Relaxed structures from a DFT study of an O vacancy in a stack of amorphous HfO2 between Ru(0001) electrodes

They can include metastable forms and reference structures, such as a clean host or a free molecule. Learned potentials proposed many of the starting structures, and made any amorphous part.

A periodic cell (Hf43O85Ru75), relaxed in r2SCAN:
203
Lattice="9.7515 0 0 0.3751 9.7442 0 0.8912 0.2495 27.3937" pbc="T T T"
Ru 9.469 0.36 0.015
Ru 2.319 0.993 0.022
Ru 7.574 2.319 0.015
Ru 8.314 4.835 0.046
Ru 0.402 2.865 0.098
Ru 3.835 0.528 2.022
Ru 6.447 1.183 2.007
Ru 4.574 3.135 2.009
Ru 2.704 5.109 1.967
Ru 5.318 5.763 1.982
Ru 7.944 6.384 2.021
Ru 0.83 7.021 1.999
Ru 3.464 7.681 1.987
Ru 6.091 8.337 1.983
Ru 8.695 8.976 2.035
Ru 1.584 9.627 2.039
Ru 9.075 1.817 2.107
Ru 1.948 2.476 2.123
Ru 7.207 3.768 2.121
Ru 9.842 4.445 2.096
Ru 5.685 4.257 4.14
Ru 9.444 0.303 4.206
Ru 2.34 0.953 4.193
Ru 4.961 1.612 4.162
Ru 7.577 2.238 4.189
Ru 0.445 2.915 4.195
Ru 3.076 3.612 4.156
Ru 8.338 4.884 4.169
Ru 1.225 5.538 4.176
Ru 3.824 6.177 4.157
Ru 6.445 6.834 4.169
Ru 9.094 7.481 4.18
Ru 1.956 8.115 4.186
Ru 4.585 8.769 4.16
Ru 7.199 9.415 4.173
Ru 4.574 3.15 6.248
Ru 3.819 0.523 6.33
Ru 6.454 1.201 6.337
Ru 9.066 1.83 6.348
Ru 1.957 2.492 6.285
Ru 7.173 3.779 6.254
Ru 9.82 4.438 6.3
Ru 2.693 5.097 6.311
Ru 5.316 5.745 6.325
Ru 7.965 6.364 6.272
Ru 3.441 7.695 6.319
Ru 6.049 8.356 6.323
Ru 1.562 9.634 6.338
Ru 0.828 7.044 6.361
Ru 8.685 8.982 6.37
Ru 4.952 1.715 8.345
Ru 0.522 2.891 8.339
Ru 3.129 3.588 8.293
Ru 5.686 4.222 8.34
Ru 8.282 4.851 8.28
Ru 2.33 1.008 8.42
Ru 7.546 2.334 8.392
Ru 6.501 6.862 8.381
Ru 9.039 7.422 8.406
Ru 1.947 8.143 8.393
Ru 4.531 8.766 8.418
Ru 7.108 9.507 8.413
Ru 9.437 0.275 8.46
Ru 1.166 5.491 8.455
Ru 3.766 6.164 8.453
O 1.55 2.174 10.132
O 7.753 7.096 10.212
O 6.497 0.357 10.525
O 8.517 3.335 10.586
O 1.136 5.222 10.689
O 9.347 0.148 10.786
O 3.587 5.924 10.778
Hf 5.545 6.337 10.755
Hf 8.758 5.354 10.93
Hf 1.937 7.162 10.938
Hf 4.528 0.171 11.068
Hf 2.751 3.732 11.099
Hf 8.175 8.792 11.321
Hf 9.706 2.03 11.38
O 3.986 2.058 11.542
O 6.787 5.153 11.686
O 3.032 8.894 11.661
O 5.896 8.032 11.766
O 9.689 7.244 11.895
O 1.294 3.145 12.415
O 3.69 4.185 12.829
O 8.937 4.876 13.03
O 4.861 0.292 13.149
O 2.226 6.855 13.123
O 7.869 9.258 13.299
O 9.332 1.569 13.423
O 6.321 2.98 13.637
Hf 2.689 9.092 13.61
Hf 4.484 2.327 13.653
O 5.349 6.218 13.74
Hf 6.98 4.844 13.761
Hf 6.099 8.175 13.844
Hf 9.948 6.422 13.866
O 2.422 1.29 13.959
Hf 3.477 5.633 14.311
O 7.796 6.888 14.257
Hf 0.998 2.696 14.436
O 1.477 4.78 14.513
O 0.901 8.541 14.543
O 4.104 8.365 14.74
Hf 8.57 0.377 14.878
O 4.173 3.944 15.224
O 4.436 1.403 15.678
O 9.306 3.56 15.65
O 7 4.912 15.789
O 9.633 6.368 15.932
O 6.356 8.409 15.891
O 10.198 0.987 16.043
O 2.601 6.429 16.059
O 7.461 1.398 16.185
O 1.979 2.889 16.353
O 8.834 8.678 16.395
Hf 7.554 6.798 16.598
Hf 4.743 9.396 16.567
Hf 1.231 4.853 16.655
Hf 1.098 8.101 16.678
Hf 4.023 3.007 16.977
Hf 7.879 3.366 17.003
O 3.093 8.543 17.32
O 5.333 6.51 17.678
O 3.093 4.612 17.841
O 5.834 3.437 17.856
Hf 0.976 1.789 17.962
O 7.957 5.219 18.04
Hf 8.033 9.823 17.968
O 5.581 0.375 18.069
O 10.068 3.776 18.15
O 1.083 6.516 18.07
O 10.494 9.474 18.241
O 3.103 1.519 18.256
Hf 3.346 6.591 18.257
O 7.653 7.888 18.435
O 8.421 1.945 18.528
Hf 6.034 5.111 19.067
Hf 9.569 5.428 19.664
Hf 4.492 0.857 19.79
O 2.618 7.672 19.858
O 4.311 5.907 20.035
O 8.6 9.682 20.099
Hf 1.069 8.909 20.237
O 0.726 1.46 20.307
O 1.588 4.894 20.296
O 7.431 6.052 20.266
O 5.594 8.678 20.27
O 9.584 7.365 20.454
O 8.67 3.885 20.585
O 5.88 3.991 20.699
Hf 7.503 8.022 20.692
O 6.203 1.411 20.766
Hf 8.352 1.949 20.845
O 3.369 9.742 20.844
O 3.676 2.529 20.871
Hf 4.109 7.738 21.348
Hf 3.133 4.552 21.36
Hf 7.176 5 22.043
Hf 2.041 1.41 22.083
O 5.967 6.841 22.126
O 1.306 9.236 22.221
Hf 5.363 2.493 22.318
O 2.927 6.308 22.382
O 7.362 2.998 22.547
O 8.957 5.749 22.579
O 8.986 1.289 22.745
O 1.976 3.411 22.682
O 7.736 8.587 22.71
O 4.76 4.297 22.931
O 3.987 1.21 23.008
O 4.173 8.353 23.319
Hf 9.451 9.107 23.562
O 6.968 5.352 24.117
Hf 6.206 7.479 24.098
O 1.745 1.269 24.155
O 10.408 7.462 24.195
Hf 2.679 6.936 24.282
Hf 8.02 2.225 24.431
O 5.996 2.383 24.479
O 9.38 3.688 24.487
Hf 9.177 5.817 24.523
Hf 1.648 3.239 24.744
Hf 3.608 0.271 24.761
Hf 5.343 4.337 24.977
O 1.648 5.338 25.012
O 4.614 6.334 25.025
O 8.458 0.391 25.164
O 7.943 7.398 25.182
O 5.733 9.108 25.233
O 3.572 3.488 25.286
O 2.708 8.611 25.371
Ru 5.869 1.912 27.322
Ru 2.015 5.702 27.293
Ru 4.713 6.393 27.267
Ru 7.43 7.064 27.273
Ru 5.515 9.042 27.315
Ru 8.161 9.724 27.302
Ru 3.881 3.764 27.366
Ru 6.658 4.459 27.39
Ru 9.974 7.685 27.388
Ru 2.836 8.407 27.378

A periodic cell (Hf43O85Ru75), relaxed in HSE06:
203
Lattice="9.7515 0 0 0.3751 9.7442 0 0.8912 0.2495 27.3937" pbc="T T T"
Ru 2.977 3.513 0.015
Ru 5.776 4.203 0.044
Ru 9.071 7.426 0.041
Ru 1.945 8.169 0.03
Ru 9.465 0.371 0.075
Ru 2.308 0.989 0.071
Ru 7.559 2.321 0.061
Ru 0.4 2.867 0.141
Ru 8.301 4.836 0.095
Ru 3.83 0.526 2.04
Ru 6.45 1.189 2.028
Ru 4.57 3.138 2.026
Ru 2.699 5.106 1.985
Ru 5.317 5.764 2.003
Ru 7.94 6.378 2.042
Ru 0.826 7.023 2.024
Ru 3.456 7.678 2.012
Ru 6.082 8.336 2.013
Ru 9.067 1.826 2.13
Ru 1.942 2.472 2.15
Ru 9.835 4.44 2.118
Ru 8.687 8.965 2.058
Ru 1.587 9.626 2.061
Ru 7.212 3.753 2.169
Ru 5.678 4.264 4.132
Ru 9.438 0.297 4.196
Ru 2.351 0.939 4.188
Ru 4.956 1.598 4.162
Ru 7.572 2.232 4.195
Ru 0.44 2.911 4.194
Ru 3.073 3.618 4.152
Ru 8.337 4.879 4.179
Ru 1.233 5.542 4.163
Ru 3.831 6.157 4.159
Ru 6.443 6.819 4.167
Ru 9.093 7.465 4.182
Ru 1.938 8.108 4.192
Ru 4.578 8.771 4.154
Ru 7.192 9.409 4.163
Ru 4.573 3.145 6.232
Ru 3.806 0.498 6.311
Ru 6.442 1.177 6.291
Ru 9.074 1.814 6.301
Ru 1.965 2.479 6.253
Ru 7.161 3.784 6.266
Ru 9.815 4.441 6.297
Ru 2.682 5.088 6.286
Ru 5.321 5.732 6.297
Ru 7.968 6.344 6.267
Ru 0.821 7.035 6.333
Ru 3.442 7.689 6.287
Ru 6.037 8.33 6.296
Ru 8.679 8.969 6.341
Ru 1.552 9.622 6.31
Ru 3.112 3.585 8.233
Ru 4.974 1.719 8.287
Ru 7.461 2.301 8.284
Ru 0.561 2.894 8.274
Ru 5.655 4.18 8.286
Ru 8.321 4.692 8.345
Ru 1.95 8.141 8.334
Ru 7.079 9.484 8.343
Ru 9.445 0.265 8.406
Ru 2.287 1.003 8.375
Ru 1.183 5.488 8.408
Ru 3.746 6.156 8.41
Ru 6.527 6.859 8.36
Ru 9.028 7.453 8.377
Ru 4.535 8.718 8.38
O 1.456 2.218 10.1
O 7.753 7.216 10.113
O 8.54 3.603 10.341
O 6.436 0.447 10.424
O 1.105 5.32 10.626
O 9.268 0.314 10.749
O 3.555 5.973 10.696
Hf 5.485 6.464 10.687
Hf 8.742 5.557 10.922
Hf 1.927 7.235 10.875
Hf 4.475 0.23 11.017
Hf 2.688 3.768 11.028
Hf 9.592 2.207 11.302
Hf 8.125 8.913 11.258
O 3.925 2.119 11.491
O 6.76 5.308 11.623
O 3.018 8.948 11.642
O 5.909 8.13 11.724
O 9.65 7.356 11.864
O 1.209 3.227 12.358
O 3.609 4.244 12.775
O 8.878 4.989 12.98
O 4.84 0.383 13.088
O 2.174 6.935 13.088
O 7.837 9.339 13.253
O 9.246 1.698 13.383
Hf 4.433 2.406 13.601
O 6.257 3.108 13.55
Hf 2.642 9.174 13.58
Hf 6.901 4.972 13.695
O 5.273 6.327 13.69
Hf 6.057 8.277 13.817
O 2.371 1.381 13.907
Hf 9.905 6.516 13.859
O 7.747 6.971 14.244
Hf 3.406 5.678 14.261
Hf 0.941 2.773 14.407
O 1.409 4.853 14.483
O 0.858 8.613 14.516
O 4.071 8.51 14.713
Hf 8.549 0.442 14.836
O 4.123 4.009 15.173
O 4.412 1.491 15.637
O 9.307 3.638 15.724
O 6.953 4.972 15.729
O 9.599 6.45 15.925
O 6.31 8.47 15.87
O 10.161 1.081 15.978
O 2.557 6.503 16.008
O 7.408 1.453 16.127
O 1.949 2.966 16.331
O 8.811 8.757 16.372
Hf 7.506 6.862 16.598
Hf 4.72 9.498 16.553
Hf 1.194 4.93 16.66
Hf 1.077 8.157 16.67
Hf 3.971 3.083 16.947
Hf 7.737 3.409 16.906
O 3.092 8.595 17.297
O 5.354 6.552 17.679
O 3.096 4.708 17.802
Hf 0.921 1.893 17.927
O 5.785 3.495 17.85
O 7.937 5.228 18.007
Hf 8.035 9.882 17.953
O 5.581 0.434 18.059
O 1.093 6.594 18.06
O 3.111 1.585 18.225
O 10.21 3.882 18.248
O 10.489 9.546 18.215
Hf 3.353 6.667 18.25
O 8.465 2.031 18.425
O 7.656 7.944 18.413
Hf 6.037 5.164 19.081
Hf 9.592 5.454 19.681
Hf 4.501 0.924 19.789
O 2.636 7.754 19.857
O 4.312 5.983 20.03
O 8.58 9.763 20.069
Hf 1.075 8.978 20.222
O 10.462 1.504 20.328
O 7.437 6.105 20.267
O 5.611 8.748 20.292
O 1.595 4.998 20.383
O 9.58 7.439 20.431
O 8.647 3.929 20.587
O 5.845 4.069 20.729
Hf 7.522 8.075 20.705
O 6.205 1.49 20.77
Hf 8.363 1.995 20.88
O 3.679 2.573 20.901
O 3.392 9.807 20.861
Hf 3.165 4.612 21.397
Hf 4.12 7.803 21.366
Hf 2.066 1.463 22.103
Hf 7.175 5.053 22.059
O 5.983 6.907 22.149
O 1.311 9.289 22.213
Hf 5.369 2.536 22.349
O 2.97 6.363 22.419
O 7.365 3.048 22.568
O 8.947 5.797 22.604
O 2.011 3.456 22.719
O 7.78 8.623 22.722
O 8.979 1.335 22.765
O 4.005 1.246 23.047
O 4.764 4.329 22.978
O 4.174 8.391 23.36
Hf 9.486 9.153 23.576
O 6.963 5.391 24.134
Hf 6.21 7.51 24.144
O 1.759 1.309 24.174
O 10.416 7.488 24.216
Hf 2.694 6.967 24.331
Hf 8.038 2.264 24.469
O 6.019 2.428 24.51
O 9.404 3.726 24.505
Hf 9.175 5.848 24.551
Hf 3.606 0.291 24.796
Hf 1.671 3.281 24.786
Hf 5.36 4.369 25.023
O 1.661 5.377 25.077
O 4.629 6.367 25.082
O 8.472 0.422 25.182
O 7.935 7.404 25.241
O 3.591 3.527 25.344
O 5.722 9.126 25.291
O 2.708 8.634 25.425
Ru 2.009 5.695 27.323
Ru 4.71 6.399 27.308
Ru 7.433 7.068 27.32
Ru 8.164 9.732 27.347
Ru 5.873 1.918 27.377
Ru 5.505 9.045 27.36

A periodic cell (Hf43O86Ru75), relaxed in HSE06:
204
Lattice="9.7515 0 0 0.3751 9.7442 0 0.8912 0.2495 27.3937" pbc="T T T"
Ru 5.019 1.629 -0.002
Ru 9.481 0.331 0.092
Ru 2.293 0.953 0.086
Ru 7.577 2.275 0.087
Ru 3.001 3.47 0.062
Ru 5.788 4.158 0.066
Ru 8.314 4.798 0.128
Ru 9.086 7.377 0.059
Ru 1.953 8.115 0.052
Ru 0.426 2.821 0.173
Ru 6.46 1.143 2.041
Ru 4.586 3.096 2.05
Ru 2.715 5.069 2.014
Ru 5.329 5.724 2.025
Ru 0.841 6.983 2.05
Ru 3.473 7.637 2.027
Ru 6.092 8.298 2.024
Ru 3.842 0.489 2.056
Ru 9.088 1.789 2.145
Ru 7.953 6.343 2.065
Ru 8.697 8.926 2.076
Ru 1.603 9.587 2.067
Ru 1.954 2.436 2.184
Ru 7.219 3.72 2.175
Ru 9.849 4.4 2.15
Ru 9.452 0.261 4.213
Ru 2.367 0.9 4.209
Ru 4.971 1.563 4.186
Ru 7.583 2.202 4.214
Ru 0.454 2.878 4.223
Ru 3.091 3.586 4.184
Ru 5.689 4.227 4.158
Ru 8.348 4.846 4.202
Ru 1.25 5.507 4.19
Ru 3.846 6.12 4.186
Ru 6.454 6.782 4.184
Ru 9.104 7.435 4.204
Ru 1.953 8.076 4.212
Ru 4.59 8.74 4.175
Ru 7.205 9.375 4.179
Ru 3.824 0.467 6.331
Ru 6.457 1.147 6.304
Ru 9.089 1.784 6.318
Ru 1.979 2.441 6.27
Ru 4.586 3.117 6.277
Ru 7.175 3.755 6.287
Ru 9.833 4.419 6.316
Ru 2.704 5.058 6.325
Ru 5.339 5.702 6.333
Ru 7.972 6.319 6.286
Ru 0.838 7.007 6.347
Ru 3.461 7.656 6.307
Ru 6.051 8.289 6.315
Ru 8.694 8.943 6.349
Ru 1.57 9.59 6.331
Ru 5.004 1.674 8.317
Ru 7.483 2.271 8.298
Ru 0.575 2.879 8.291
Ru 3.124 3.541 8.264
Ru 5.673 4.158 8.317
Ru 7.086 9.447 8.348
Ru 9.455 0.247 8.419
Ru 2.305 0.967 8.397
Ru 8.351 4.665 8.354
Ru 1.212 5.491 8.418
Ru 6.523 6.824 8.399
Ru 9.029 7.426 8.377
Ru 1.968 8.119 8.352
Ru 4.531 8.707 8.379
Ru 3.79 6.132 8.451
O 1.57 2.231 10.082
O 7.762 7.192 10.128
O 8.659 3.612 10.291
O 6.375 0.456 10.364
O 1.176 5.382 10.597
O 9.253 0.351 10.658
O 3.598 6.007 10.745
Hf 8.833 5.574 10.938
Hf 5.555 6.403 10.856
Hf 1.98 7.328 10.98
Hf 2.758 3.857 11.106
Hf 4.421 0.27 11.168
Hf 8.117 8.949 11.216
Hf 9.677 2.215 11.281
O 3.991 2.187 11.516
O 6.879 5.18 11.575
O 5.944 8.166 11.696
O 3.013 9.024 11.731
O 9.689 7.407 11.811
O 1.231 3.337 12.316
O 3.633 4.309 12.834
O 8.978 5.036 12.956
O 2.174 6.987 13.104
O 4.823 0.385 13.174
O 7.832 9.395 13.178
O 9.265 1.773 13.308
O 5.413 6.219 13.431
O 6.307 3.088 13.549
Hf 4.449 2.47 13.682
Hf 7.02 4.911 13.722
O 2.385 1.489 13.825
Hf 6.136 8.21 13.789
Hf 2.643 9.234 13.832
Hf 9.934 6.595 13.882
O 7.791 6.985 14.208
Hf 3.526 5.87 14.312
Hf 0.961 2.889 14.377
O 10.453 8.683 14.393
O 1.544 4.99 14.518
O 4.189 8.113 14.503
Hf 8.497 0.552 14.779
O 4.23 4.161 15.206
O 4.445 1.573 15.629
O 9.309 3.84 15.555
O 7.009 5.015 15.743
O 6.308 8.478 15.845
O 10.024 1.347 15.89
O 9.649 6.544 15.932
O 2.643 9.416 15.923
O 7.396 1.572 16.102
O 2.643 6.694 16.107
O 2.012 3.042 16.25
O 8.841 8.902 16.379
Hf 4.617 9.459 16.473
Hf 1.293 5.027 16.641
Hf 7.458 6.877 16.643
Hf 1.095 8.264 16.609
Hf 4.084 3.14 16.937
Hf 7.948 3.481 16.958
O 5.462 6.411 17.659
Hf 1.025 1.885 17.753
O 5.915 3.5 17.832
O 3.129 4.734 17.786
Hf 7.541 0.241 17.88
O 5.565 0.566 17.959
O 7.984 5.312 18.049
O 10.082 3.875 18.067
O 1.163 6.635 18.081
O 3.911 8.678 18.144
O 3.08 1.703 18.205
O 1.035 9.574 18.204
O 8.519 1.975 18.427
Hf 3.38 6.717 18.369
O 7.607 8.016 18.406
Hf 6.078 5.121 19.071
Hf 4.385 0.708 19.64
Hf 9.623 5.424 19.683
O 4.339 5.955 20.042
O 8.66 9.721 20.008
O 2.51 7.521 20.06
Hf 1.09 8.943 20.229
O 1.597 4.794 20.34
O 7.387 6.106 20.33
O 9.571 7.373 20.427
O 5.587 8.656 20.402
O 10.418 1.483 20.488
O 8.544 3.905 20.499
O 6.167 1.382 20.64
Hf 7.547 8.092 20.609
Hf 8.372 1.941 20.814
O 5.695 4.033 20.774
O 3.259 9.674 20.81
O 3.635 2.414 20.887
Hf 3.223 4.501 21.344
Hf 4.074 7.693 21.412
Hf 2.058 1.37 22.086
Hf 7.123 4.99 22.065
Hf 5.35 2.379 22.23
O 5.834 6.704 22.281
O 1.253 9.192 22.258
O 7.323 2.966 22.518
O 2.957 6.197 22.463
O 8.936 5.635 22.646
O 2.01 3.368 22.72
O 7.736 8.455 22.696
O 8.836 1.184 22.765
O 4.02 1.091 23.016
O 4.67 4.12 23.029
O 4.092 8.286 23.409
Hf 9.419 9.017 23.57
O 1.757 1.22 24.179
O 6.939 5.236 24.179
Hf 6.151 7.371 24.181
Hf 2.643 6.867 24.339
O 10.368 7.366 24.265
Hf 8.002 2.138 24.4
O 6.006 2.295 24.522
O 9.38 3.584 24.567
Hf 9.127 5.722 24.576
Hf 1.666 3.193 24.72
Hf 3.957 9.928 24.766
Hf 5.295 4.203 24.976
O 1.665 5.26 25.125
O 4.584 6.233 25.114
O 8.443 0.323 25.198
O 7.892 7.284 25.258
O 5.689 9.027 25.306
O 3.561 3.298 25.435
O 2.679 8.539 25.462
Ru 4.715 6.333 27.328
Ru 7.443 7.019 27.339
Ru 2.022 5.642 27.352
Ru 5.51 9.004 27.368
Ru 8.175 9.689 27.351
